Relaxed structures: amorphous Ti57W43

A learned potential made each cell by melting and quenching, and DFT then relaxed it at 0 K.

A cell of the glass, with its volume free (Ti57W43), relaxed in r2SCAN:
100
Lattice="11.8656 0 0 0 11.8656 0 0 0 11.8656" pbc="T T T"
W 0.875 5.169 0.03
W 6.522 11.295 0.027
W 11.279 7.656 0.22
Ti 11.295 0.157 0.517
W 8.919 1.079 0.654
Ti 9.255 9.867 0.72
Ti 1.826 2.181 0.751
Ti 10.959 3.111 0.781
W 3.281 5.262 0.806
Ti 6.67 8.655 0.827
Ti 0.458 9.7 0.809
Ti 6.549 2.043 1.116
W 8.435 4.213 1.344
Ti 8.697 7.067 1.329
Ti 5.986 5.459 1.435
W 3.989 0.308 1.737
W 4.235 7.647 1.682
Ti 4.193 3.045 1.919
Ti 10.951 5.641 2.188
Ti 2.641 9.561 2.222
Ti 1.475 7.023 2.329
W 7.443 11.482 2.416
W 1.251 11.64 2.583
W 1.431 4.05 2.686
Ti 5.238 9.96 2.716
Ti 10.893 8.559 2.752
W 11.663 1.816 3.041
W 8.592 2.2 3.073
Ti 10.29 11.329 3.087
W 8.237 9.075 3.227
W 6.213 3.891 3.53
Ti 3.834 5.682 3.528
W 6.101 7.34 3.621
Ti 5.637 1.056 3.722
W 2.582 1.658 3.721
W 8.184 5.569 3.681
W 10.448 4.045 4.048
W 3.518 8.392 4.473
Ti 0.94 9.188 4.573
W 3.329 11.125 4.598
Ti 1.059 5.735 4.764
Ti 10.401 6.859 4.758
W 8.49 0.135 4.954
Ti 3.524 3.753 4.981
Ti 6.541 10.332 5.013
W 0.888 3.025 5.338
Ti 9.982 9.669 5.349
Ti 0.429 0.06 5.445
Ti 7.442 2.835 5.516
Ti 7.82 7.69 5.546
Ti 10.166 2.068 5.569
Ti 5.898 5.425 5.909
Ti 4.999 1.743 6.001
W 8.626 5.077 6.318
Ti 3.331 6.464 6.453
Ti 5.431 8.298 6.505
W 2.558 1.198 6.846
W 11.1 4.795 6.91
Ti 2.325 9.841 6.868
W 4.773 11.022 6.862
Ti 0.826 7.319 7.03
W 7.24 0.608 7.18
Ti 9.821 7.423 7.399
W 11.435 9.525 7.571
Ti 7.787 9.713 7.557
Ti 9.99 11.794 7.582
W 0.02 2.098 7.662
Ti 3.885 3.668 7.694
Ti 1.591 4.52 7.654
Ti 9.254 2.623 8.109
W 7.289 6.838 8.088
Ti 6.775 3.785 8.326
W 0.797 11.596 8.527
W 4.824 1.613 8.685
W 4.974 5.924 8.668
W 9.3 5.27 8.917
Ti 4.19 8.607 8.87
W 3.281 11.272 9.107
Ti 5.865 11.063 9.344
Ti 2.457 6.344 9.354
W 11.678 6.759 9.423
Ti 1.542 9.094 9.542
Ti 1.907 1.984 9.64
W 11.609 3.908 9.739
Ti 7.197 1.442 9.955
W 6.697 8.664 9.957
Ti 10.829 1.335 10.12
Ti 8.685 11.053 10.086
Ti 9.193 7.967 10.192
W 11.08 10.015 10.204
Ti 3.233 3.965 10.456
W 8.753 3.276 10.732
Ti 7.423 5.821 10.787
Ti 5.769 3.709 10.989
Ti 4.935 6.841 11.094
W 4.383 1.113 11.187
W 10.104 5.492 11.434
Ti 1.923 11.472 11.401
Ti 4.261 9.793 11.592
Ti 2.254 7.694 11.672

A cell of the glass, with its volume free (Ti57W43), relaxed in r2SCAN:
100
Lattice="11.883 0 0 0 11.883 0 0 0 11.883" pbc="T T T"
Ti 1.723 5.74 0.044
Ti 9.21 8.761 0.211
Ti 7.976 11.369 0.218
W 9.71 1.498 0.53
Ti 11.854 8.68 0.502
Ti 5.846 9.305 0.495
W 6.405 1.995 0.743
W 3.962 3.886 0.769
Ti 1.708 10.829 0.801
Ti 2.882 8.383 0.872
W 0.42 1.474 0.989
Ti 3.343 1.288 1.427
Ti 8.317 3.918 1.45
Ti 10.412 6.135 1.424
W 6.02 5.099 1.527
Ti 7.701 7.057 1.624
W 10.597 10.847 1.927
Ti 1.14 3.929 2.095
W 3.474 5.823 2.297
Ti 7.893 9.794 2.439
W 5.999 11.772 2.466
W 10.486 3.6 2.561
Ti 0.994 6.736 2.55
W 5.333 7.931 2.618
W 3.695 10.419 2.574
W 8.286 1.087 2.672
Ti 1.042 9.389 2.956
Ti 5.798 2.849 3.133
Ti 10.092 8.23 3.088
Ti 1.421 0.323 3.325
Ti 10.825 1.161 3.414
W 2.936 3.071 3.595
W 3.127 7.967 3.929
W 8.45 5.703 3.99
W 3.925 0.635 4.154
Ti 5.47 5.628 4.225
W 11.047 5.775 4.183
W 7.316 8.076 4.386
Ti 9.129 2.999 4.635
Ti 11.253 10.446 4.622
Ti 0.246 3.221 4.817
Ti 2.372 5.387 4.796
Ti 5.557 10.181 4.761
Ti 8.538 10.76 4.808
Ti 6.67 1.013 5.043
Ti 0.825 7.817 5.428
Ti 2.6 10.299 5.385
W 4.484 3.02 5.533
Ti 7.046 3.791 5.938
W 4.69 7.765 5.948
Ti 9.741 7.97 5.913
Ti 10.32 0.698 6.104
Ti 1.401 0.889 6.074
Ti 9.411 5.097 6.547
W 7.172 6.527 6.47
W 0.115 5.305 6.603
W 4.264 0.598 6.652
Ti 2.31 3.617 6.889
W 4.863 5.139 6.969
W 0.154 9.923 7.091
Ti 7.237 9.01 7.164
W 9.468 10.404 7.269
W 2.536 6.19 7.419
Ti 7.117 0.098 7.529
Ti 11.599 2.762 7.55
Ti 4.887 10.005 7.514
Ti 8.801 2.484 7.75
W 2.556 8.656 7.686
Ti 5.625 2.678 8.167
Ti 11.845 7.386 8.2
W 2.44 11.167 8.171
W 11.831 0.084 8.649
Ti 7.363 4.947 8.63
Ti 8.936 7.239 8.615
Ti 2.501 2.028 8.737
Ti 5.128 7.301 8.682
W 10.244 4.812 9.124
Ti 4.755 0.167 9.164
W 0.959 4.73 9.293
Ti 9.285 0.266 9.509
Ti 10.188 9.416 9.627
Ti 3.706 4.723 9.654
Ti 6.908 10.25 9.711
W 2.349 7.216 9.934
W 1.049 9.559 9.963
W 6.942 1.193 10.139
W 11.488 2.11 10.177
W 3.876 9.502 10.184
Ti 8.714 3.071 10.491
Ti 7.057 7.624 10.621
W 2.164 0.378 10.677
W 11.238 6.84 10.651
W 4.428 2.203 10.787
W 6.303 4.412 10.967
W 8.643 5.73 11.168
Ti 1.862 3.092 11.27
W 11.194 11.318 11.285
Ti 4.589 6.729 11.629
Ti 11.107 4.091 11.774
Ti 4.806 11.459 11.803

A cell of the glass, with its volume free (Ti57W43), relaxed in r2SCAN:
100
Lattice="11.8629 0 0 0 11.8629 0 0 0 11.8629" pbc="T T T"
Ti 0.312 7.547 0.106
W 5.449 10.493 0.063
Ti 11.707 2.953 0.319
W 6.778 5.451 0.381
Ti 4.109 5.907 0.493
W 2.908 8.376 0.978
Ti 4.572 3.322 1.106
Ti 2.944 11.364 1.221
Ti 1.605 5.336 1.306
Ti 5.638 7.824 1.286
Ti 0.654 9.88 1.345
Ti 10.373 11.566 1.316
Ti 7.133 2.907 1.377
W 10.787 5.713 1.555
W 7.745 0.388 1.738
Ti 10.147 8.583 1.75
W 5.199 0.519 1.848
Ti 2.363 2.339 1.802
Ti 7.459 9.706 2.135
W 8.201 6.958 2.264
W 9.868 2.213 2.354
W 4.602 9.771 2.75
Ti 0.641 0.541 2.812
W 5.929 5.434 2.862
W 0.01 3.882 3.01
Ti 8.686 4.484 2.972
W 0.845 7.326 2.995
Ti 3.696 7.149 3.251
Ti 3.229 4.583 3.517
Ti 4.585 2.29 3.688
W 2.151 9.527 3.782
Ti 11.385 9.797 3.939
W 9.002 11.284 3.907
W 6.319 7.985 4.035
Ti 7.808 1.88 4.126
W 10.52 6.509 4.259
Ti 3.381 11.737 4.341
Ti 6.303 11.231 4.352
Ti 1.578 2.356 4.543
Ti 8.852 8.571 4.462
Ti 10.649 1.201 4.752
W 6.511 3.941 4.962
Ti 0.908 5.185 5.115
Ti 10.207 3.692 5.199
W 5.04 6.056 5.441
Ti 4.471 9.068 5.41
Ti 8.276 5.825 5.477
Ti 0.819 11.713 5.792
W 5.531 1.864 6.004
Ti 2.662 7.045 5.965
Ti 0.382 8.096 6.128
W 10.162 10.522 6.121
Ti 3.459 4.019 6.267
W 7.327 9.672 6.536
Ti 7.886 0.5 6.569
Ti 3.051 1.129 6.789
W 0.734 2.921 6.915
W 9.817 7.95 6.941
Ti 2.542 10.169 6.855
W 5.172 11.229 6.883
W 10.82 5.423 7.073
W 6.823 7.201 7.098
W 8.353 3.265 7.181
Ti 10.716 1.097 7.532
Ti 6.129 4.535 7.723
Ti 1.435 5.399 8.089
Ti 4.997 8.71 8.11
Ti 11.816 10.072 8.212
Ti 4.102 5.993 8.373
W 2.186 8.166 8.438
Ti 5.793 1.762 8.54
W 9.221 10.684 8.51
W 8.797 5.665 8.645
W 1.431 0.376 8.694
W 3.333 2.953 8.658
Ti 8.318 8.391 9.112
W 8.389 1.2 9.162
W 11.457 7.529 9.158
Ti 6.613 10.839 9.208
Ti 3.958 11.226 9.343
Ti 10.194 3.3 9.358
W 0.818 2.743 9.467
Ti 6.442 6.465 9.82
W 7.532 3.576 10.018
W 10.944 0.32 10.16
W 5.029 4.034 10.413
Ti 2.306 6.629 10.448
W 11.673 5.241 10.557
Ti 4.462 8.409 10.623
Ti 1.746 9.789 10.588
W 10.587 9.542 10.92
Ti 3.518 1.46 10.961
Ti 6.363 1.169 11.112
Ti 2.437 3.963 11.108
Ti 9.519 6.957 11.229
W 8.413 11.057 11.265
W 9.155 1.792 11.642
Ti 7.512 8.569 11.59
Ti 1.038 0.522 11.749
W 9.203 4.415 11.853

A cell of the glass, with its volume free (Ti57W43), relaxed in r2SCAN:
100
Lattice="11.8521 0 0 0 11.8521 0 0 0 11.8521" pbc="T T T"
Ti 10.804 1.707 0.09
W 4.676 5.866 0.243
W 6.256 10.301 0.175
Ti 0.161 4.768 0.296
W 1.605 0.021 0.451
W 7.375 4.958 0.729
Ti 2.739 4.271 0.786
W 8.21 2.413 0.988
Ti 6.151 0.904 1.138
W 3.518 1.614 1.343
W 9.007 6.814 1.405
W 1.362 9.406 1.446
W 8.879 11.503 1.536
Ti 4.453 8.14 1.784
Ti 10.046 4.112 1.863
Ti 0.886 2.301 1.955
W 5.356 3.699 2.007
Ti 10.354 8.932 2.097
Ti 4.274 10.842 2.112
W 0.57 7.017 2.184
Ti 7.437 9.075 2.228
Ti 11.61 11.456 2.369
W 6.244 6.629 2.777
Ti 3.284 5.843 2.897
Ti 10.186 1.6 3.058
W 3.071 3.126 3.449
Ti 0.674 4.545 3.421
Ti 7.54 2.361 3.523
Ti 2.245 0.029 3.594
Ti 8.112 5.118 3.584
W 2.758 8.926 3.65
Ti 6.824 11.39 3.641
Ti 4.9 1.275 3.723
W 10.68 6.319 3.951
W 9.423 10.722 4.012
W 5.64 8.882 4.203
W 0.027 9.25 4.182
Ti 5.364 4.413 4.516
Ti 8.807 8.13 4.524
W 10.085 3.506 4.828
W 1.354 6.847 4.83
Ti 0.935 2.413 4.973
W 4.128 6.969 5.1
W 4.332 10.859 5.231
Ti 11.764 11.707 5.167
W 2.7 4.646 5.54
Ti 9.069 1.019 5.629
Ti 6.806 6.666 5.768
W 6.477 1.21 5.955
W 7.412 3.727 5.971
W 9.389 5.737 6.135
Ti 2.017 9.396 6.075
Ti 4.18 2.486 6.296
Ti 7.106 9.986 6.302
W 0.035 4.758 6.454
Ti 11.258 7.882 6.535
Ti 2.284 0.505 6.601
W 9.718 10.396 6.765
Ti 4.573 8.645 7.049
Ti 11.461 1.69 7.099
Ti 4.984 5.172 7.253
Ti 2.186 6.368 7.414
W 8.731 7.915 7.482
Ti 9.313 3.17 7.644
W 0.351 10.579 7.714
Ti 5.179 11.696 7.71
W 1.802 3.24 7.826
W 8.002 0.656 8.013
W 7.86 5.232 8.205
W 6.099 2.83 8.408
Ti 6.363 7.385 8.568
W 2.949 10.418 8.57
Ti 10.709 6.11 8.751
W 3.679 1.753 8.893
Ti 1.132 8.032 8.962
Ti 10.411 0.204 9.148
Ti 7.811 9.877 9.166
W 10.421 9.021 9.262
W 1.179 0.733 9.391
Ti 11.442 3.089 9.46
W 5.264 9.712 9.598
Ti 3.559 4.581 9.686
Ti 3.927 7.355 9.654
W 1.131 5.298 9.759
Ti 6.262 0.632 10.064
Ti 6.279 5.138 10.118
Ti 8.062 2.71 10.214
Ti 8.585 7.001 10.246
Ti 1.13 9.922 10.464
Ti 3.827 0.03 10.936
Ti 8.604 0.075 10.923
Ti 9.574 4.654 10.916
W 1.942 2.543 10.982
Ti 5.072 2.967 11.254
Ti 11.2 7.521 11.458
Ti 3.504 9.294 11.476
W 6.446 7.714 11.679
W 8.83 9.166 11.731
Ti 10.982 10.657 11.713
Ti 2.114 6.941 11.767
